Relaxed structures from a DFT study of the aqueous cleavage of the Si-Si bond of SiH2(OH)-SiH2CH3 (a cluster model of carbon-doped silicon) by OH⁻; 3 further explicit waters

They can include metastable forms and fragments. Learned potentials proposed many of the starting structures.

The reactants' complex (1 C, 15 H, 5 O and 2 Si atoms, charge -1, singlet), relaxed in B3LYP-D4 in a continuum of water:
23
pbc="F F F"
C 0.033 -0.375 2.581
Si 1.664 -0.619 1.675
Si 1.306 -1.266 -0.562
O 0.25 -0.27 -1.285
O -2.243 -0.41 -0.408
O -2.108 2.297 0.328
O 0.452 2.316 -0.816
O -0.274 -0.458 -3.864
H -0.568 -1.298 2.55
H -0.551 0.426 2.1
H 0.193 -0.1 3.636
H 2.497 -1.631 2.395
H 2.44 0.658 1.721
H 0.82 -2.687 -0.554
H 2.626 -1.32 -1.275
H -2.228 -0.974 0.38
H -1.29 -0.393 -0.733
H -2.275 1.347 0.134
H -1.198 2.427 -0.022
H 0.418 1.324 -0.998
H 1.169 2.431 -0.176
H -0.075 -0.405 -2.88
H -1.059 -1.022 -3.925

The products' complex (1 C, 15 H, 5 O and 2 Si atoms, charge -1, singlet), relaxed in B3LYP-D4 in a continuum of water:
23
pbc="F F F"
C 1.64 2.009 -0.377
Si 0.485 1.474 -1.745
Si 0.027 -0.777 2.179
O -0.931 0.574 1.972
O 0.307 -1.602 0.839
O -3.096 0.072 0.315
O 2.627 -1.637 -0.383
O -1.619 -1.871 -0.88
H 1.357 3.004 0.003
H 1.609 1.297 0.46
H 2.677 2.062 -0.748
H 0.559 2.42 -2.893
H 0.844 0.124 -2.255
H -0.64 -1.632 3.214
H 1.267 -0.217 2.794
H -1.739 0.449 1.417
H -3.181 0.805 -0.314
H -2.64 -0.648 -0.196
H 2.483 -1.17 -1.219
H -0.856 -1.809 -0.209
H 1.734 -1.6 0.084
H -1.987 -2.76 -0.771
H -0.927 1.434 -1.287

An intermediate (1 C, 15 H, 5 O and 2 Si atoms, charge -1, singlet), relaxed in B3LYP-D4 in a continuum of water:
23
pbc="F F F"
C -2.047 -1.866 0.392
Si -1.124 -0.328 0.973
Si 1.235 -0.442 0.841
O 1.412 1.077 1.902
O 1.22 -1.82 -0.405
O 0.131 -0.697 -2.554
O 0.21 2.111 -2.249
O 0.657 3.111 0.358
H -1.863 -2.045 -0.679
H -1.705 -2.755 0.947
H -3.135 -1.767 0.541
H -1.529 -0.046 2.389
H -1.64 0.845 0.2
H 2.051 0.304 -0.16
H 1.904 -1.304 1.868
H 0.963 1.016 2.759
H 0.739 -2.609 -0.114
H 0.554 -1.179 -1.781
H 0.686 -0.91 -3.318
H 0.368 2.371 -1.314
H 0.202 1.129 -2.265
H 0.913 2.375 0.99
H -0.2 3.427 0.679

An intermediate (1 C, 15 H, 5 O and 2 Si atoms, charge -1, singlet), relaxed in B3LYP-D4 in a continuum of water:
23
pbc="F F F"
C -0.251 -2.62 -1.02
Si -0.965 -0.977 -1.735
Si 2.347 0.876 -0.334
O 0.985 1.415 -1.078
O -1.995 0.59 1.327
O 2.21 0.816 1.306
O 0.207 -0.654 2.342
O -0.747 2.882 0.446
H 0.655 -2.911 -1.58
H -0.949 -3.474 -1.044
H 0.058 -2.466 0.028
H -1.535 -1.435 -3.074
H -2.307 -0.901 -0.989
H 2.68 -0.47 -0.869
H 3.449 1.83 -0.592
H 0.298 0.641 -1.391
H -2.169 0.096 0.503
H 1.487 0.258 1.705
H -1.613 1.449 1.018
H 0.167 -0.586 3.308
H -0.624 -0.219 2.016
H -0.1 2.428 -0.151
H -1.289 3.432 -0.14
